Relaxed structures: Sr2CaGaN3

Shear strain was applied to Sr2CaGaN3 between [110] and [001]. The strain is the decrease of the right angle between them, in hundredths of a radian. Indices refer to the conventional cell of the ordered crystal (P4/mmm). Only the atoms relaxed in the strained cells.

Sr2CaGaN3 (P4/mmm), relaxed in PBEsol (our DFT code):
{"group": "P4/mmm", "cell": {"a": 3.724, "c": 9.034}, "sites": [["Ca", "1c", 0.5, 0.5, 0], ["Ga", "1d", 0.5, 0.5, 0.5], ["N", "1a", 0, 0, 0], ["N", "2h", 0.5, 0.5, 0.3041], ["Sr", "2g", 0, 0, 0.2626]]}

Sr2CaGaN3 (P4/mmm), relaxed in SOGGA (VASP):
{"group": "P4/mmm", "cell": {"a": 3.721, "c": 9.017}, "sites": [["Ca", "1c", 0.5, 0.5, 0], ["Ga", "1d", 0.5, 0.5, 0.5], ["N", "1a", 0, 0, 0], ["N", "2h", 0.5, 0.5, 0.3042], ["Sr", "2g", 0, 0, 0.2635]]}

Sr2CaGaN3 (P4/mmm), relaxed in LDA (VASP):
{"group": "P4/mmm", "cell": {"a": 3.688, "c": 8.92}, "sites": [["Ca", "1c", 0.5, 0.5, 0], ["Ga", "1d", 0.5, 0.5, 0.5], ["N", "1a", 0, 0, 0], ["N", "2h", 0.5, 0.5, 0.303], ["Sr", "2g", 0, 0, 0.2635]]}

Sr2CaGaN3 (P4/mmm), relaxed in r2SCAN+D4 (our DFT code):
{"group": "P4/mmm", "cell": {"a": 3.74, "c": 9.127}, "sites": [["Ca", "1c", 0.5, 0.5, 0], ["Ga", "1d", 0.5, 0.5, 0.5], ["N", "1a", 0, 0, 0], ["N", "2h", 0.5, 0.5, 0.3069], ["Sr", "2g", 0, 0, 0.2617]]}

Sr2CaGaN3 (P4/mmm), relaxed in HSE06 (our DFT code):
{"group": "P4/mmm", "cell": {"a": 3.73, "c": 9.311}, "sites": [["Ca", "1c", 0.5, 0.5, 0], ["Ga", "1d", 0.5, 0.5, 0.5], ["N", "1a", 0, 0, 0], ["N", "2h", 0.5, 0.5, 0.3112], ["Sr", "2g", 0, 0, 0.258]]}

Sr2CaGaN3 (P4/mmm), relaxed in r2SCAN0 (our DFT code):
{"group": "P4/mmm", "cell": {"a": 3.719, "c": 9.297}, "sites": [["Ca", "1c", 0.5, 0.5, 0], ["Ga", "1d", 0.5, 0.5, 0.5], ["N", "1a", 0, 0, 0], ["N", "2h", 0.5, 0.5, 0.3122], ["Sr", "2g", 0, 0, 0.2582]]}

Sr2CaGaN3 (P4/mmm), relaxed in rev-vdW-DF2 (CP2K):
{"group": "P4/mmm", "cell": {"a": 3.76, "c": 9.125}, "sites": [["Ca", "1c", 0.5, 0.5, 0], ["Ga", "1d", 0.5, 0.5, 0.5], ["N", "1a", 0, 0, 0], ["N", "2h", 0.5, 0.5, 0.3033], ["Sr", "2g", 0, 0, 0.2624]]}

Sr2CaGaN3 (P4/mmm), +1.8% shear strain between [110] and [001], relaxed in r2SCAN (our DFT code):
{"group": "C2/m", "cell": {"a": 5.306, "b": 5.306, "c": 9.157, "beta": 91.03}, "sites": [["Ca", "2b", 0, 0.5, 0], ["Ga", "2d", 0, 0.5, 0.5], ["N", "2a", 0, 0, 0], ["N", "4i", 0.0044, 0.5, 0.3075], ["Sr", "4i", 0.0026, 0, 0.2616]]}

Sr2CaGaN3 (P4/mmm), +1.8% shear strain between [110] and [001], relaxed in PBEsol (our DFT code):
{"group": "C2/m", "cell": {"a": 5.266, "b": 5.266, "c": 9.035, "beta": 91.03}, "sites": [["Ca", "2b", 0, 0.5, 0], ["Ga", "2d", 0, 0.5, 0.5], ["N", "2a", 0, 0, 0], ["N", "4i", 0.0042, 0.5, 0.3041], ["Sr", "4i", 0.0027, 0, 0.2626]]}

Sr2CaGaN3 (P4/mmm), +1.8% shear strain between [110] and [001], relaxed in SOGGA (VASP):
{"group": "C2/m", "cell": {"a": 5.263, "b": 5.263, "c": 9.017, "beta": 91.03}, "sites": [["Ca", "2b", 0, 0.5, 0], ["Ga", "2d", 0, 0.5, 0.5], ["N", "2a", 0, 0, 0], ["N", "4i", 0.0042, 0.5, 0.3042], ["Sr", "4i", 0.0026, 0, 0.2635]]}

Sr2CaGaN3 (P4/mmm), +1.8% shear strain between [110] and [001], relaxed in r2SCAN+D4 (our DFT code):
{"group": "C2/m", "cell": {"a": 5.289, "b": 5.289, "c": 9.127, "beta": 91.03}, "sites": [["Ca", "2b", 0, 0.5, 0], ["Ga", "2d", 0, 0.5, 0.5], ["N", "2a", 0, 0, 0], ["N", "4i", 0.0044, 0.5, 0.3069], ["Sr", "4i", 0.0027, 0, 0.2617]]}

Sr2CaGaN3 (P4/mmm), +1.8% shear strain between [110] and [001], relaxed in HSE06 (our DFT code):
{"group": "C2/m", "cell": {"a": 5.275, "b": 5.274, "c": 9.311, "beta": 91.03}, "sites": [["Ca", "2b", 0, 0.5, 0], ["Ga", "2d", 0, 0.5, 0.5], ["N", "2a", 0, 0, 0], ["N", "4i", 0.0056, 0.5, 0.3113], ["Sr", "4i", 0.0033, 0, 0.258]]}

Sr2CaGaN3 (P4/mmm), +1.8% shear strain between [110] and [001], relaxed in r2SCAN0 (our DFT code):
{"group": "C2/m", "cell": {"a": 5.26, "b": 5.26, "c": 9.298, "beta": 91.03}, "sites": [["Ca", "2b", 0, 0.5, 0], ["Ga", "2d", 0, 0.5, 0.5], ["N", "2a", 0, 0, 0], ["N", "4i", 0.0056, 0.5, 0.3123], ["Sr", "4i", 0.0032, 0, 0.2582]]}

Sr2CaGaN3 (P4/mmm), +3.6% shear strain between [110] and [001], relaxed in r2SCAN (our DFT code):
{"group": "C2/m", "cell": {"a": 5.306, "b": 5.306, "c": 9.158, "beta": 92.06}, "sites": [["Ca", "2b", 0, 0.5, 0], ["Ga", "2d", 0, 0.5, 0.5], ["N", "2a", 0, 0, 0], ["N", "4i", 0.0088, 0.5, 0.3077], ["Sr", "4i", 0.0053, 0, 0.2616]]}

Sr2CaGaN3 (P4/mmm), +3.6% shear strain between [110] and [001], relaxed in PBEsol (our DFT code):
{"group": "C2/m", "cell": {"a": 5.267, "b": 5.266, "c": 9.036, "beta": 92.06}, "sites": [["Ca", "2b", 0, 0.5, 0], ["Ga", "2d", 0, 0.5, 0.5], ["N", "2a", 0, 0, 0], ["N", "4i", 0.0083, 0.5, 0.3043], ["Sr", "4i", 0.0053, 0, 0.2626]]}

Sr2CaGaN3 (P4/mmm), +3.6% shear strain between [110] and [001], relaxed in SOGGA (VASP):
{"group": "C2/m", "cell": {"a": 5.264, "b": 5.263, "c": 9.018, "beta": 92.06}, "sites": [["Ca", "2b", 0, 0.5, 0], ["Ga", "2d", 0, 0.5, 0.5], ["N", "2a", 0, 0, 0], ["N", "4i", 0.0083, 0.5, 0.3044], ["Sr", "4i", 0.0051, 0, 0.2635]]}

Sr2CaGaN3 (P4/mmm), +3.6% shear strain between [110] and [001], relaxed in r2SCAN+D4 (our DFT code):
{"group": "C2/m", "cell": {"a": 5.29, "b": 5.289, "c": 9.128, "beta": 92.06}, "sites": [["Ca", "2b", 0, 0.5, 0], ["Ga", "2d", 0, 0.5, 0.5], ["N", "2a", 0, 0, 0], ["N", "4i", 0.0088, 0.5, 0.3071], ["Sr", "4i", 0.0053, 0, 0.2617]]}

Sr2CaGaN3 (P4/mmm), +3.6% shear strain between [110] and [001], relaxed in HSE06 (our DFT code):
{"group": "C2/m", "cell": {"a": 5.275, "b": 5.274, "c": 9.312, "beta": 92.06}, "sites": [["Ca", "2b", 0, 0.5, 0], ["Ga", "2d", 0, 0.5, 0.5], ["N", "2a", 0, 0, 0], ["N", "4i", 0.0111, 0.5, 0.3116], ["Sr", "4i", 0.0064, 0, 0.2581]]}

Sr2CaGaN3 (P4/mmm), +3.6% shear strain between [110] and [001], relaxed in r2SCAN0 (our DFT code):
{"group": "C2/m", "cell": {"a": 5.261, "b": 5.26, "c": 9.299, "beta": 92.06}, "sites": [["Ca", "2b", 0, 0.5, 0], ["Ga", "2d", 0, 0.5, 0.5], ["N", "2a", 0, 0, 0], ["N", "4i", 0.0111, 0.5, 0.3126], ["Sr", "4i", 0.0063, 0, 0.2583]]}

Sr2CaGaN3 (P4/mmm), +5.4% shear strain between [110] and [001], relaxed in r2SCAN (our DFT code):
{"group": "C2/m", "cell": {"a": 5.308, "b": 5.306, "c": 9.16, "beta": 93.09}, "sites": [["Ca", "2b", 0, 0.5, 0], ["Ga", "2d", 0, 0.5, 0.5], ["N", "2a", 0, 0, 0], ["N", "4i", 0.0131, 0.5, 0.3081], ["Sr", "4i", 0.0079, 0, 0.2616]]}

Sr2CaGaN3 (P4/mmm), +5.4% shear strain between [110] and [001], relaxed in PBEsol (our DFT code):
{"group": "C2/m", "cell": {"a": 5.268, "b": 5.266, "c": 9.038, "beta": 93.09}, "sites": [["Ca", "2b", 0, 0.5, 0], ["Ga", "2d", 0, 0.5, 0.5], ["N", "2a", 0, 0, 0], ["N", "4i", 0.0124, 0.5, 0.3047], ["Sr", "4i", 0.0078, 0, 0.2626]]}

Sr2CaGaN3 (P4/mmm), +5.4% shear strain between [110] and [001], relaxed in SOGGA (VASP):
{"group": "C2/m", "cell": {"a": 5.265, "b": 5.263, "c": 9.02, "beta": 93.09}, "sites": [["Ca", "2b", 0, 0.5, 0], ["Ga", "2d", 0, 0.5, 0.5], ["N", "2a", 0, 0, 0], ["N", "4i", 0.0125, 0.5, 0.3048], ["Sr", "4i", 0.0076, 0, 0.2635]]}

Sr2CaGaN3 (P4/mmm), +5.4% shear strain between [110] and [001], relaxed in LDA (VASP):
{"group": "C2/m", "cell": {"a": 5.218, "b": 5.216, "c": 8.923, "beta": 93.09}, "sites": [["Ca", "2b", 0, 0.5, 0], ["Ga", "2d", 0, 0.5, 0.5], ["N", "2a", 0, 0, 0], ["N", "4i", 0.0122, 0.5, 0.3036], ["Sr", "4i", 0.0075, 0, 0.2635]]}

Sr2CaGaN3 (P4/mmm), +5.4% shear strain between [110] and [001], relaxed in r2SCAN+D4 (our DFT code):
{"group": "C2/m", "cell": {"a": 5.291, "b": 5.289, "c": 9.13, "beta": 93.09}, "sites": [["Ca", "2b", 0, 0.5, 0], ["Ga", "2d", 0, 0.5, 0.5], ["N", "2a", 0, 0, 0], ["N", "4i", 0.0131, 0.5, 0.3075], ["Sr", "4i", 0.0078, 0, 0.2617]]}

Sr2CaGaN3 (P4/mmm), +5.4% shear strain between [110] and [001], relaxed in HSE06 (our DFT code):
{"group": "C2/m", "cell": {"a": 5.276, "b": 5.274, "c": 9.314, "beta": 93.09}, "sites": [["Ca", "2b", 0, 0.5, 0], ["Ga", "2d", 0, 0.5, 0.5], ["N", "2a", 0, 0, 0], ["N", "4i", 0.0164, 0.5, 0.312], ["Sr", "4i", 0.0094, 0, 0.2582]]}

Sr2CaGaN3 (P4/mmm), +5.4% shear strain between [110] and [001], relaxed in r2SCAN0 (our DFT code):
{"group": "C2/m", "cell": {"a": 5.262, "b": 5.26, "c": 9.3, "beta": 93.09}, "sites": [["Ca", "2b", 0, 0.5, 0], ["Ga", "2d", 0, 0.5, 0.5], ["N", "2a", 0, 0, 0], ["N", "4i", 0.0165, 0.5, 0.313], ["Sr", "4i", 0.0093, 0, 0.2584]]}

Sr2CaGaN3 (P4/mmm), +5.4% shear strain between [110] and [001], relaxed in rev-vdW-DF2 (CP2K):
{"group": "C2/m", "cell": {"a": 5.32, "b": 5.318, "c": 9.123, "beta": 93.09}, "sites": [["Ca", "2b", 0, 0.5, 0], ["Ga", "2d", 0, 0.5, 0.5], ["N", "2a", 0, 0, 0], ["N", "4i", 0.0123, 0.5, 0.3037], ["Sr", "4i", 0.0076, 0, 0.2624]]}
